Relaxed point defects in K4BeAs2 (R-3m)

Each is one defect in a periodic cell, named by the atoms that it adds and removes. Nearby atoms may have rearranged, and its site needn't be the most stable one. Unless it was free, the lattice is the bulk crystal's, which may come from another functional.

As in place of one Be atom (As17Be7K32, charge +1), loosely relaxed in r2SCAN+rVV10:
56
Lattice="-5.6303 -9.7519 0 -11.2605 0 0 -5.6303 -3.2506 -17.1536" pbc="T T T"
Be -8.432 -8.107 -17.106
Be -11.19 -3.254 -17.138
K -14 -4.899 -16.31
K -11.249 -9.744 -16.168
K -16.876 -9.786 -16.116
K -8.595 -5.008 -15.542
As -14.07 -8.147 -15.152
As -11.301 -3.272 -15.072
As -5.396 -3.262 -15.137
As -8.444 -8.233 -15.042
K -14.11 -11.356 -14.001
K -16.843 -6.635 -13.928
K -11.366 -6.566 -13.894
K -19.556 -11.366 -13.822
K -14.063 -8.151 -11.781
K -8.477 -8.148 -11.73
K -11.257 -3.298 -11.748
K -5.618 -3.275 -11.706
As -14.067 -11.406 -10.717
As -16.894 -6.522 -10.669
As -19.715 -11.406 -10.562
As -11.271 -6.525 -10.638
K -16.876 -9.769 -9.696
K -11.267 -9.759 -9.624
K -14.076 -4.895 -9.627
K -8.446 -4.887 -9.639
Be -14.063 -11.381 -8.651
Be -16.882 -6.5 -8.603
Be -11.252 -6.502 -8.577
Be -2.802 -1.621 -8.496
K -14.053 -8.105 -7.52
K -8.434 -8.118 -7.52
K -11.255 -3.244 -7.528
K -5.597 -3.23 -7.478
As -8.42 -1.599 -6.586
As -11.244 -6.48 -6.516
As -5.605 -6.472 -6.538
As -2.782 -1.594 -6.43
K -16.867 -9.721 -5.476
K -11.227 -9.71 -5.387
K -8.456 -4.858 -5.434
K -14.043 -4.835 -5.373
K -11.357 -6.482 -3.267
K -5.57 -6.356 -3.286
K -8.309 -1.611 -3.326
K -2.815 -1.6 -3.115
As -16.639 -9.617 -2.106
As -8.43 -4.786 -2.127
As -11.31 -9.717 -2.049
As -14.076 -4.873 -2.018
K -8.582 -8.005 -1.434
K -11.253 -3.311 -1.128
K -5.587 -3.204 -1.055
K -14.001 -8.087 -0.808
Be -8.432 -4.876 -0.062
As -0.769 -0.18 -0.065

K in place of one As atom (As15Be8K33, charge -2, atomic moments summing to 0.7 μB), loosely relaxed in r2SCAN+rVV10:
56
Lattice="-5.6303 -9.7519 0 -11.2605 0 0 -5.6303 -3.2506 -17.1536" pbc="T T T"
K -8.589 -4.917 -16.493
K -16.885 -9.809 -16.335
K -11.193 -9.939 -15.898
K -13.974 -4.916 -15.795
As -13.938 -8.201 -15.27
As -8.406 -8.064 -15.238
As -11.192 -3.209 -15.213
K -11.158 -6.425 -14.013
K -5.972 -4.135 -13.989
K -19.396 -11.205 -13.775
K -16.761 -7.411 -13.765
K -14.413 -11.128 -13.734
K -13.897 -8.009 -11.872
K -11.216 -3.146 -11.851
K -8.455 -8.014 -11.844
K -5.504 -2.927 -11.056
As -11.187 -6.373 -10.697
As -16.892 -6.294 -10.689
As -19.558 -11.178 -10.46
As -14.037 -11.205 -10.439
K -14.019 -4.779 -9.956
K -16.823 -9.553 -9.813
K -11.197 -9.571 -9.669
K -8.441 -4.768 -9.728
Be -11.258 -6.433 -8.643
Be -5.636 -6.375 -8.62
Be -14.05 -11.329 -8.385
Be -8.458 -11.345 -8.42
K -8.423 -8.166 -7.597
K -14.123 -8.139 -7.562
K -11.313 -3.175 -7.59
K -5.665 -3.256 -7.213
As -11.29 -6.541 -6.59
As -5.665 -6.542 -6.556
As -2.887 -1.65 -6.368
As -8.503 -1.645 -6.332
K -16.962 -9.768 -5.421
K -11.311 -9.748 -5.382
K -14.08 -4.926 -5.447
K -8.529 -4.925 -5.446
K -11.308 -6.593 -3.324
K -5.72 -6.546 -3.283
K -2.9 -1.668 -3.208
K -8.544 -1.656 -3.101
As -11.303 -9.804 -2.155
As -17.071 -9.72 -2.165
As -14.128 -4.959 -2.19
As -8.555 -4.971 -2.22
K -14.156 -8.21 -1.188
K -11.293 -3.32 -1.159
K -5.735 -3.357 -1.133
K -8.484 -8.147 -1.016
Be -8.423 -4.912 -0.164
Be -11.082 -0.24 -0.16
Be -14.129 -4.924 -0.134
Be -5.708 -0.038 -0.1

Be in place of one K atom (As16Be9K31, charge +1), relaxed in r2SCAN+rVV10:
56
Lattice="-5.6303 -9.7519 0 -11.2605 0 0 -5.6303 -3.2506 -17.1536" pbc="T T T"
Be -11.267 -12.966 -17.143
Be -14.116 -8.12 -17.057
K -16.877 -9.742 -16.07
K -14.089 -4.897 -16.052
K -8.449 -4.885 -16.088
K -11.273 -9.759 -16.024
As -8.428 -8.147 -15.122
As -11.253 -3.265 -15.134
As -5.642 -3.283 -15.078
As -14.057 -8.137 -15.001
K -19.704 -11.409 -13.989
K -11.235 -6.515 -13.951
K -14.083 -11.394 -13.94
K -16.889 -6.525 -13.931
K -8.485 -8.221 -11.851
K -13.986 -8.112 -11.777
K -11.325 -3.321 -11.846
K -5.595 -3.27 -11.728
As -19.699 -11.424 -10.687
As -14.125 -11.335 -10.583
As -11.224 -6.559 -10.611
As -16.836 -6.608 -10.544
K -8.444 -4.899 -9.896
K -16.955 -9.818 -9.818
K -11.16 -9.904 -9.531
K -14.096 -4.776 -9.509
Be -19.566 -11.298 -8.62
Be -11.357 -6.534 -8.559
Be -5.711 -6.149 -8.573
Be -8.144 -1.913 -8.614
K -14.151 -8.225 -7.839
K -8.478 -7.929 -7.724
K -11.101 -3.264 -7.582
Be -6.633 -3.843 -6.804
As -2.365 -1.299 -6.589
As -11.564 -6.582 -6.505
As -5.896 -5.807 -6.506
As -7.893 -2.166 -6.545
K -14.174 -4.505 -5.452
K -11.011 -9.893 -5.443
K -16.846 -9.356 -5.257
K -8.94 -5.127 -5.083
K -11.53 -6.561 -3.173
K -8.417 -1.653 -3.169
K -2.761 -1.536 -3.206
K -5.7 -6.284 -3.085
As -11.292 -9.752 -2.115
As -16.881 -9.645 -2.061
As -14.154 -4.768 -2.098
As -8.567 -4.851 -1.962
K -8.502 -8.109 -1.051
K -14.094 -8.078 -1.004
K -11.323 -3.192 -1.042
K -5.673 -3.195 -0.988
Be -11.279 -9.748 -0.048
Be -2.847 -4.845 -0.034

One interstitial K atom (As32Be16K65, charge +1), relaxed in r2SCAN+rVV10:
113
Lattice="11.2605 -6.5013 -8.5768 0 13.0026 -8.5768 11.2605 6.5013 8.5768" pbc="T T T"
As 11.217 6.474 -15.097
K 11.258 3.236 -13.958
K 13.927 8.036 -14.015
K 8.433 8.13 -13.957
K 16.875 9.727 -12.863
K 11.256 6.496 -11.79
As 14.194 8.19 -10.737
As 11.256 3.255 -10.644
As 8.449 8.12 -10.645
K 14.072 4.88 -9.655
K 11.267 9.744 -9.66
K 11.245 0.006 -9.644
K 8.439 4.872 -9.642
K 5.628 9.734 -9.645
K 16.885 9.748 -9.197
Be 14.1 8.139 -8.67
Be 11.264 3.247 -8.578
Be 8.445 8.13 -8.578
Be 11.257 12.999 -8.578
Be 14.104 -1.647 -8.484
Be 5.628 13.034 -8.487
K 11.268 -3.249 -7.5
K 8.441 1.626 -7.512
K 14.076 1.606 -7.489
K 5.628 6.495 -7.513
K 11.242 6.489 -7.511
K 16.889 6.475 -7.505
K 2.82 11.379 -7.504
K 8.432 11.382 -7.496
K 14.055 11.388 -7.502
K 19.718 11.384 -7.51
As 14.085 8.132 -6.603
As 19.696 8.131 -6.605
As 16.89 12.993 -6.6
As 8.451 -1.622 -6.511
As 11.262 3.239 -6.511
As 5.63 3.251 -6.511
As 16.89 3.29 -6.514
As 2.821 8.128 -6.511
As 8.437 8.13 -6.511
As 11.297 12.979 -6.516
As 14.201 -1.707 -6.416
As 5.626 13.144 -6.419
K 11.263 -0.011 -5.369
K 16.891 0.153 -5.433
K 14.066 4.885 -5.38
K 19.715 4.885 -5.38
K 11.263 9.736 -5.382
K 5.625 9.752 -5.369
K 8.583 14.544 -5.437
K 14.09 14.631 -5.379
K 5.63 -0.002 -5.341
K 2.812 4.875 -5.339
K 8.45 4.876 -5.343
K 16.894 9.755 -5.333
K 8.426 -1.631 -3.199
K 16.885 3.24 -3.209
K 5.627 3.251 -3.246
K 11.255 3.262 -3.201
K 2.8 8.112 -3.197
K 8.452 8.115 -3.2
K 14.071 8.125 -3.241
K 19.704 8.121 -3.239
K 11.247 13.002 -3.211
K 16.885 13.005 -3.236
K 13.928 -1.552 -3.142
K 5.621 12.827 -3.144
As 16.883 -0.152 -2.158
As 8.307 14.695 -2.163
As 11.218 0.019 -2.063
As 14.081 4.871 -2.069
As 19.697 4.868 -2.068
As 5.627 9.7 -2.061
As 11.258 9.759 -2.069
As 16.889 9.751 -2.067
As 14.062 14.624 -2.068
As 5.629 0.009 -1.977
As 2.822 4.87 -1.974
As 8.437 4.87 -1.981
K 2.794 1.612 -1.071
K 8.463 1.615 -1.078
K 14.083 1.618 -1.083
K 19.693 1.616 -1.085
K 5.631 6.517 -1.074
K 11.276 6.51 -1.072
K 16.89 6.504 -1.066
K 8.441 11.386 -1.082
K 14.077 11.375 -1.066
K 11.243 16.245 -1.088
Be 16.886 -0.036 -0.09
Be 8.41 14.642 -0.095
Be 14.073 4.871 -0.002
Be 19.707 4.869 -0.001
Be 5.628 9.746 0.001
Be 11.254 9.751 -0.002
Be 16.889 9.751 -0.001
Be 14.069 14.631 -0.001
Be 8.418 4.857 0.085
K 5.63 3.248 0.62
K 11.252 3.254 1.078
K 16.89 3.266 1.067
K 8.444 8.113 1.082
K 14.078 8.128 1.063
K 11.273 12.993 1.066
As 14.069 4.879 2.064
As 11.259 9.743 2.065
As 8.321 4.799 2.153
K 11.258 6.496 3.205
K 14.084 4.87 5.377
K 8.577 4.955 5.429
K 11.259 9.763 5.377
As 11.294 6.52 6.51
Be 11.256 6.497 8.572

One K vacancy (As32Be16K63, charge -1), relaxed in r2SCAN+rVV10:
111
Lattice="11.2605 -6.5013 -8.5768 0 13.0026 -8.5768 11.2605 6.5013 8.5768" pbc="T T T"
As 11.265 6.494 -15.3
K 11.259 3.455 -13.809
K 8.647 8.007 -13.804
K 13.893 8.019 -13.811
As 11.259 3.023 -10.574
As 8.249 8.235 -10.572
As 14.264 8.233 -10.575
K 8.635 4.98 -10.013
K 13.882 4.98 -10.009
K 11.257 9.531 -10.007
K 11.261 -0.109 -9.571
K 5.535 9.802 -9.58
K 16.98 9.799 -9.572
Be 5.671 3.271 -8.585
Be 16.853 3.27 -8.575
Be 11.261 12.955 -8.584
Be 11.262 3.172 -8.525
Be 8.379 8.162 -8.523
Be 14.139 8.159 -8.524
K 8.461 1.657 -7.566
K 14.072 1.656 -7.566
K 5.664 6.494 -7.563
K 11.263 6.5 -7.608
K 16.858 6.489 -7.566
K 14.055 11.347 -7.565
K 8.468 11.354 -7.561
K 19.714 11.378 -7.551
K 11.263 -3.26 -7.549
K 2.81 11.38 -7.546
As 8.476 -1.625 -6.506
As 14.056 -1.632 -6.518
As 5.606 3.241 -6.52
As 16.918 3.232 -6.509
As 11.265 3.263 -6.46
As 2.824 8.147 -6.515
As 8.457 8.119 -6.458
As 14.066 8.116 -6.459
As 19.7 8.141 -6.519
As 5.614 12.983 -6.514
As 11.255 13.028 -6.52
As 16.904 12.975 -6.506
K 5.651 0.02 -5.379
K 11.273 0.002 -5.365
K 16.874 0.004 -5.382
K 2.824 4.885 -5.389
K 8.452 4.876 -5.404
K 14.076 4.874 -5.397
K 19.693 4.882 -5.383
K 5.631 9.749 -5.364
K 11.26 9.742 -5.404
K 16.894 9.736 -5.366
K 8.438 14.612 -5.39
K 14.066 14.599 -5.38
K 8.381 -1.609 -3.216
K 14.146 -1.611 -3.215
K 11.267 3.231 -3.2
K 16.886 3.25 -3.202
K 5.642 3.266 -3.218
K 2.795 8.057 -3.217
K 8.429 8.135 -3.201
K 14.095 8.129 -3.198
K 19.725 8.053 -3.216
K 11.248 12.983 -3.219
K 16.842 13.045 -3.215
K 5.678 13.052 -3.215
As 11.267 -0.059 -2.071
As 5.61 0.037 -2.065
As 16.909 0.024 -2.059
As 2.835 4.839 -2.069
As 19.691 4.84 -2.058
As 8.452 4.878 -2.097
As 14.069 4.877 -2.083
As 11.26 9.744 -2.097
As 5.577 9.779 -2.063
As 16.943 9.771 -2.071
As 8.481 14.626 -2.071
As 14.029 14.624 -2.066
K 2.781 1.607 -1.068
K 8.45 1.62 -1.067
K 14.072 1.618 -1.051
K 5.628 6.504 -1.064
K 11.257 6.5 -1.111
K 8.436 11.372 -1.065
K 14.079 11.37 -1.066
K 11.255 16.285 -1.068
K 19.724 1.608 -1.05
K 16.891 6.502 -1.049
Be 5.625 0.017 -0.001
Be 16.893 0.013 0.007
Be 2.829 4.862 -0.005
Be 8.427 4.864 -0.036
Be 14.097 4.861 -0.022
Be 19.694 4.862 0.007
Be 11.26 9.772 -0.036
Be 8.46 14.618 -0.006
Be 14.057 14.621 -0.002
K 11.263 3.246 1.044
K 8.441 8.13 1.045
K 14.083 8.129 1.044
K 5.58 3.218 1.099
K 11.263 13.063 1.096
K 16.949 3.218 1.184
As 8.417 4.86 2.025
As 14.104 4.859 2.041
As 11.26 9.782 2.025
K 11.256 6.501 3.095
K 8.443 4.877 5.314
K 14.073 4.876 5.319
K 11.258 9.751 5.313
As 11.251 6.504 6.316
Be 11.258 6.5 8.376

One Be vacancy (As32Be15K64, charge -2), relaxed in r2SCAN+rVV10:
111
Lattice="11.2605 -6.5013 -8.5768 0 13.0026 -8.5768 11.2605 6.5013 8.5768" pbc="T T T"
As 11.271 6.509 -14.852
K 11.262 3.34 -13.876
K 8.525 8.081 -13.878
K 14.007 8.085 -13.874
K 11.264 6.501 -11.655
As 11.261 3.174 -10.554
As 8.382 8.161 -10.556
As 14.142 8.161 -10.553
K 8.459 4.882 -9.681
K 14.063 4.881 -9.68
K 11.261 9.734 -9.684
K 11.261 -0.094 -9.602
K 5.551 9.797 -9.604
K 16.971 9.797 -9.599
Be 5.631 3.249 -8.577
Be 2.812 8.132 -8.577
Be 11.261 3.212 -8.5
Be 8.414 8.143 -8.501
Be 14.11 8.144 -8.498
K 11.262 -3.485 -7.523
K 8.454 1.622 -7.524
K 14.069 1.622 -7.524
K 5.633 6.508 -7.524
K 11.263 6.5 -7.464
K 16.892 6.51 -7.523
K 8.441 11.371 -7.524
K 14.084 11.371 -7.524
K 2.614 11.494 -7.523
K 19.925 11.502 -7.531
As 8.458 -1.617 -6.516
As 14.066 -1.616 -6.515
As 5.617 3.24 -6.514
As 16.906 3.243 -6.514
As 2.83 8.13 -6.514
As 19.696 8.135 -6.514
As 5.637 12.986 -6.514
As 11.264 13.018 -6.514
As 16.894 12.986 -6.515
As 11.262 3.248 -6.441
As 8.446 8.125 -6.442
As 14.079 8.126 -6.439
K 11.261 -0.057 -5.382
K 5.629 -0.029 -5.366
K 16.892 -0.028 -5.367
K 2.791 4.885 -5.366
K 8.431 4.865 -5.382
K 14.091 4.866 -5.38
K 19.732 4.889 -5.367
K 5.583 9.778 -5.382
K 11.262 9.766 -5.382
K 16.943 9.78 -5.383
K 8.425 14.64 -5.367
K 14.101 14.64 -5.366
K 8.422 -1.642 -3.212
K 14.097 -1.643 -3.212
K 5.581 3.22 -3.195
K 11.26 3.233 -3.194
K 16.938 3.223 -3.195
K 2.79 8.111 -3.211
K 8.431 8.133 -3.195
K 14.091 8.133 -3.194
K 19.732 8.115 -3.212
K 5.629 13.027 -3.211
K 16.895 13.028 -3.212
K 11.261 13.055 -3.196
As 5.63 0.013 -2.064
As 11.259 -0.019 -2.063
As 16.885 0.013 -2.064
As 2.827 4.865 -2.064
As 8.443 4.873 -2.136
As 14.076 4.874 -2.133
As 19.692 4.87 -2.065
As 5.615 9.757 -2.063
As 11.26 9.75 -2.134
As 16.906 9.759 -2.063
As 8.456 14.614 -2.064
As 14.065 14.615 -2.064
K 19.903 1.508 -1.059
K 8.438 1.629 -1.054
K 14.081 1.629 -1.053
K 5.63 6.491 -1.054
K 11.259 6.499 -1.111
K 16.89 6.492 -1.053
K 8.452 11.378 -1.053
K 14.068 11.378 -1.054
K 11.26 16.476 -1.06
K 2.603 1.501 -1.047
Be 8.413 4.856 -0.077
Be 14.108 4.856 -0.074
Be 11.261 9.787 -0.075
Be 5.622 -0.002 -0.001
Be 11.261 -0.002 -0.001
Be 16.901 -0.001 -0.001
Be 2.811 4.866 -0.001
Be 19.71 4.867 -0.002
Be 5.631 9.75 0
Be 8.451 14.635 0
K 5.552 3.203 1.023
K 16.971 3.203 1.028
K 11.262 13.093 1.025
K 11.261 3.266 1.107
K 8.46 8.117 1.104
K 14.063 8.118 1.105
As 8.382 4.838 1.978
As 14.139 4.839 1.98
As 11.261 9.824 1.979
K 11.258 6.498 3.082
K 8.516 4.915 5.299
K 13.998 4.919 5.301
K 11.26 9.66 5.3
As 11.253 6.491 6.284
